Relaxed structures from a DFT study of the aqueous cleavage of the Si-N bond of Si(NH2)3-NHSiH3 (a cluster model of silicon nitride) by water (helped by NH4⁺); 3 further explicit waters

They can include metastable forms and fragments. Learned potentials proposed many of the starting structures.

The reactants' complex (22 H, 5 N, 4 O and 2 Si atoms, charge +1, singlet), relaxed in B3LYP-D4 in a continuum of water:
33
pbc="F F F"
N -1.24 3.295 -0.132
Si -0.735 1.744 0.384
N -1.515 0.607 -0.664
N -1.049 1.123 1.98
N 0.984 1.794 0.283
Si 1.976 2.684 -0.819
O -0.647 -3.507 -1.934
N 0.676 -0.985 -1.76
O 2.308 -1.475 0.527
O -1.79 -2.817 0.449
O 0.007 -1.445 2.022
H -0.814 4.137 0.248
H -2.21 3.466 -0.39
H -2.039 -0.163 -0.249
H -2.013 0.96 -1.48
H -2.031 0.988 2.226
H -0.592 1.617 2.749
H 1.482 1.107 0.848
H 3.367 2.184 -0.682
H 1.539 2.507 -2.23
H 1.969 4.144 -0.541
H -1.062 -3.349 -1.048
H -0.068 -4.274 -1.808
H 1.379 -1.087 -0.997
H 1.114 -0.581 -2.592
H -0.104 -0.365 -1.424
H 0.282 -1.925 -1.975
H 2.915 -0.781 0.824
H 1.541 -1.437 1.15
H -2.179 -3.528 0.979
H -1.147 -2.367 1.051
H -0.372 -0.516 2.069
H 0.068 -1.754 2.938

The products' complex (22 H, 5 N, 4 O and 2 Si atoms, charge +1, singlet), relaxed in B3LYP-D4 in a continuum of water:
33
pbc="F F F"
N -0.719 -1.161 -2.746
Si -0.231 -0.611 -0.921
N 0.293 -0.087 0.909
N 0.472 -2.152 -0.656
N -2.937 0.663 1.734
Si -3.346 -0.671 2.783
O 3.329 0.026 -1.816
N 1.33 2.847 -0.221
O -1.836 -0.296 -0.657
O 0.659 0.626 -1.591
O 3.231 -0.217 0.943
H 0.095 -1.396 -3.324
H -1.21 -0.404 -3.229
H -0.077 -0.722 1.623
H 1.326 -0.09 1.012
H 0.93 -2.431 0.206
H 0.486 -2.898 -1.345
H -3.732 1.186 1.358
H -2.085 -1.385 3.1
H -4.266 -1.559 2.033
H -3.999 -0.278 4.06
H 3.468 -0.827 -2.256
H 2.354 0.185 -1.864
H 1.681 3.545 -0.88
H 3.688 0.547 1.325
H 0.574 3.296 0.302
H -0.026 0.851 1.168
H -1.344 -1.974 -2.766
H -2.16 0.05 0.217
H 2.085 2.672 0.448
H 0.883 1.451 -1.041
H -2.278 1.343 2.123
H 3.363 -0.132 -0.032

An intermediate (22 H, 5 N, 4 O and 2 Si atoms, charge +1, singlet), relaxed in B3LYP-D4 in a continuum of water:
33
pbc="F F F"
N 0.79 -1.435 -0.906
Si 0.475 0.248 -0.55
N 2.087 0.211 0.642
N -1.137 0.19 -1.664
N 1.175 1.546 -1.464
Si 0.616 2.548 -2.759
O -2.935 -1.959 -0.838
N 0.359 1.364 3.171
O -0.507 0.607 0.738
O 0.077 -3.129 1.251
O -2.083 -1.458 1.714
H 1.765 -1.73 -0.951
H 0.344 -2.532 0.499
H 2.257 1.106 1.11
H 2.952 -0.02 0.142
H -0.963 0.031 -2.662
H -1.774 -0.577 -1.366
H 2.113 1.819 -1.171
H 1.68 3.536 -3.057
H -0.638 3.268 -2.408
H 0.321 1.765 -3.99
H -1.698 1.045 -1.588
H -3.868 -1.725 -0.951
H 0.944 2.203 3.188
H -1.369 -2.136 1.711
H -0.467 1.576 3.735
H 1.987 -0.489 1.385
H 0.299 -1.862 -1.69
H -0.124 0.895 1.634
H 0.875 0.638 3.674
H 0.803 -3.065 1.89
H -2.749 -1.828 0.126
H -1.606 -0.653 1.405

An intermediate (22 H, 5 N, 4 O and 2 Si atoms, charge +1, singlet), relaxed in B3LYP-D4 in a continuum of water:
33
pbc="F F F"
N -0.067 1.502 0.358
Si 0.762 0.077 -0.264
N 2.107 -0.577 0.67
N 2.139 1.441 -1.05
N 0.462 -0.43 -1.904
Si -0.308 -1.884 -2.419
O 1.783 0.369 3.258
N -3.021 -0.342 -0.152
O -0.481 -1.193 3.155
O -0.415 -1.052 0.355
O -2.166 2.079 -1.376
H -0.663 1.332 1.168
H 0.459 2.358 0.524
H 2.026 -1.571 0.882
H 3.061 -0.395 0.362
H 2.627 1.97 -0.321
H 2.864 0.983 -1.61
H 0.907 0.083 -2.661
H 0.244 -3.109 -1.783
H -1.779 -1.907 -2.204
H -0.083 -1.996 -3.886
H 2.489 -0.001 3.807
H 1.989 0.067 2.322
H -2.047 -0.696 0.072
H -3.53 -1.033 -0.712
H -3.54 -0.16 0.713
H -2.91 0.546 -0.69
H 0.299 -0.609 3.327
H -1.244 -0.7 3.495
H -1.344 1.938 -0.819
H -0.436 -1.149 1.333
H 1.695 2.134 -1.661
H -1.879 1.927 -2.289

An intermediate (22 H, 5 N, 4 O and 2 Si atoms, charge +1, singlet), relaxed in B3LYP-D4 in a continuum of water:
33
pbc="F F F"
N -1.152 -1.004 1.53
Si -0.801 -0.031 -0.219
N -1.393 -1.463 -1.033
N -0.483 0.776 -2.04
N -1.925 1.238 0.207
Si -1.556 2.881 0.565
O 0.669 -3.368 -1.413
N 2.464 -1.788 0.121
O 0.743 0.202 0.19
O 1.288 0.88 2.703
O 2.338 2.095 -0.748
H -0.631 -1.884 1.59
H -2.135 -1.229 1.716
H -2.041 -2.067 -0.529
H -1.726 -1.373 -1.992
H -0.072 1.71 -1.966
H -1.335 0.873 -2.599
H -2.81 0.915 0.601
H -0.584 3.393 -0.436
H -2.797 3.695 0.513
H -0.941 3.095 1.908
H 0.179 0.22 -2.59
H 0.334 -4.199 -1.044
H 1.079 0.652 1.75
H 1.789 -0.94 0.181
H 2.7 -2.13 1.057
H 3.327 -1.53 -0.367
H -0.826 -0.424 2.308
H -0.069 -2.71 -1.277
H 1.964 -2.53 -0.413
H 0.871 1.742 2.846
H 1.712 1.391 -0.402
H 1.821 2.913 -0.719

An intermediate (22 H, 5 N, 4 O and 2 Si atoms, charge +1, singlet), relaxed in B3LYP-D4 in a continuum of water:
33
pbc="F F F"
N -1.667 0.742 1.669
Si -0.514 1.026 0.058
N -1.741 2.023 -0.596
N 0.485 1.225 -1.668
N -0.727 -0.782 -0.337
Si -2.172 -1.263 -1.306
O -0.348 -1.989 2.25
N 1.568 -1.907 -1.527
O 0.774 1.342 0.936
O 2.877 2.723 0.17
O 1.982 -0.61 2.189
H -1.666 1.597 2.233
H -1.297 0 2.273
H -2.559 2.326 -0.076
H -1.651 2.529 -1.472
H 0.778 2.201 -1.775
H -0.018 0.979 -2.527
H -0.712 -1.322 0.558
H -2.068 -0.586 -2.613
H -2.108 -2.732 -1.459
H -3.378 -0.856 -0.561
H 1.349 0.678 -1.661
H 0.567 -1.609 2.321
H 3.466 2.09 -0.266
H 1.673 -1.824 -2.541
H 2.442 -1.575 -1.112
H 1.514 -2.908 -1.322
H -2.651 0.511 1.493
H 0.151 -1.161 -0.833
H -0.241 -2.951 2.282
H 2.073 2.181 0.442
H 1.536 0.174 1.73
H 2.284 -0.27 3.044

An intermediate (22 H, 5 N, 4 O and 2 Si atoms, charge +1, singlet), relaxed in B3LYP-D4 in a continuum of water:
33
pbc="F F F"
N -2.317 -0.153 -1.264
Si -0.991 0.198 0.21
N -2.161 -0.329 1.365
N -0.964 1.89 -0.299
N 0.306 0.626 1.712
Si 2.004 0.721 1.143
O 0.539 2.442 -2.584
N 1.323 -0.308 -2.661
O 0.094 -0.803 -0.451
O 0.569 -3.002 0.84
O 0.462 -1.856 3.313
H -1.93 0.125 -2.17
H -3.222 0.32 -1.171
H -3.021 -0.8 1.097
H -1.928 -0.522 2.334
H -0.635 2.572 0.384
H -1.845 2.248 -0.669
H 0.031 1.457 2.249
H 2.751 1.525 2.143
H 2.069 1.408 -0.159
H 2.575 -0.637 1.093
H 0.037 2.255 -1.736
H 1.249 3.048 -2.327
H 0.493 -2.354 2.455
H 0.951 -0.838 -3.454
H 1.17 0.709 -2.817
H 2.326 -0.495 -2.581
H -2.512 -1.156 -1.335
H 0.257 -0.163 2.384
H 0.794 -0.569 -1.72
H 1.476 -3.27 0.63
H -0.361 -2.141 3.738
H 0.409 -2.148 0.31
